Relaxed structures: PbBi2Po4

Sheets with different numbers of (0001) layers were taken from layered PbBi2Po4, stacked as in the bulk. Indices refer to the conventional cell of the ordered crystal (R-3m). Each sheet stands free in vacuum, and its atoms and in-plane lattice relaxed.

A sheet of PbBi2Po4 (R-3m), 1 layer, relaxed in r2SCAN+rVV10 (our DFT code):
7
Lattice="4.5099 0 0 -2.2549 3.9057 0 0 0 24.7705" pbc="T T F"
Po 0 0 6.559
Bi 2.255 1.302 8.31
Po 0 2.604 10.39
Pb 0 0 12.385
Po 2.255 1.302 14.38
Bi 0 2.604 16.461
Po 0 0 18.211

A sheet of PbBi2Po4 (R-3m), 1 layer, relaxed in rVV10 (our DFT code):
7
Lattice="4.5901 0 0 -2.295 3.9751 0 0 0 24.7705" pbc="T T F"
Po 0 0 6.463
Bi 2.295 1.325 8.242
Po 0 2.65 10.357
Pb 0 0 12.385
Po 2.295 1.325 14.413
Bi 0 2.65 16.529
Po 0 0 18.308

A sheet of PbBi2Po4 (R-3m), 1 layer, relaxed in LDA (CP2K):
7
Lattice="4.4533 0 0 -2.2266 3.8567 0 0 0 24.7705" pbc="T T F"
Po 0 0 6.652
Bi 2.227 1.286 8.401
Po 0 2.571 10.456
Pb 0 0 12.385
Po 2.227 1.286 14.315
Bi 0 2.571 16.37
Po 0 0 18.119

A sheet of PbBi2Po4 (R-3m), 2 layers, relaxed in r2SCAN+rVV10 (our DFT code):
14
Lattice="4.5253 0 0 -2.2627 3.919 0 0 0 39.1595" pbc="T T F"
Po 0 0 6.57
Bi 2.263 1.306 8.31
Po 0 2.613 10.388
Pb 0 0 12.366
Po 2.263 1.306 14.369
Bi 0 2.613 16.431
Po 0 0 18.196
Po 2.263 1.306 20.963
Bi 0 2.613 22.729
Po 0 0 24.79
Pb 2.263 1.306 26.793
Po 0 2.613 28.771
Bi 0 0 30.85
Po 2.263 1.306 32.59

A sheet of PbBi2Po4 (R-3m), 2 layers, relaxed in rVV10 (our DFT code):
14
Lattice="4.6141 0 0 -2.307 3.9959 0 0 0 39.1595" pbc="T T F"
Po 0 0 6.466
Bi 2.307 1.332 8.23
Po 0 2.664 10.341
Pb 0 0 12.344
Po 2.307 1.332 14.381
Bi 0 2.664 16.468
Po 0 0 18.265
Po 2.307 1.332 20.894
Bi 0 2.664 22.691
Po 0 0 24.779
Pb 2.307 1.332 26.815
Po 0 2.664 28.819
Bi 0 0 30.93
Po 2.307 1.332 32.693

A sheet of PbBi2Po4 (R-3m), 2 layers, relaxed in LDA (CP2K):
14
Lattice="4.4759 0 0 -2.238 3.8763 0 0 0 39.1595" pbc="T T F"
Po 0 0 6.86
Bi 2.238 1.292 8.592
Po 0 2.584 10.645
Pb 0 0 12.547
Po 2.238 1.292 14.491
Bi 0 2.584 16.521
Po 0 0 18.296
Po 2.238 1.292 20.864
Bi 0 2.584 22.638
Po 0 0 24.668
Pb 2.238 1.292 26.613
Po 0 2.584 28.515
Bi 0 0 30.568
Po 2.238 1.292 32.3
